Relaxed crystal structures

CeIr2Si2 (I4/mmm), relaxed in PBE:
{"group": "I4/mmm", "cell": {"a": 4.101, "c": 10.136}, "sites": [["Ce", "2a", 0, 0, 0], ["Ir", "4d", 0, 0.5, 0.25], ["Si", "4e", 0, 0, 0.3777]]}

Hf4Ir7Si6 (Im-3m), relaxed in PBE:
{"group": "Im-3m", "cell": {"a": 8.076}, "sites": [["Hf", "8c", 0.25, 0.25, 0.25], ["Ir", "2a", 0, 0, 0], ["Ir", "12d", 0.25, 0, 0.5], ["Si", "12e", 0.3182, 0, 0]]}

Ta4Ir7Si6 (Im-3m), relaxed in PBE:
{"group": "Im-3m", "cell": {"a": 7.987}, "sites": [["Ta", "8c", 0.25, 0.25, 0.25], ["Ir", "2a", 0, 0, 0], ["Ir", "12d", 0.25, 0, 0.5], ["Si", "12e", 0.3128, 0, 0]]}
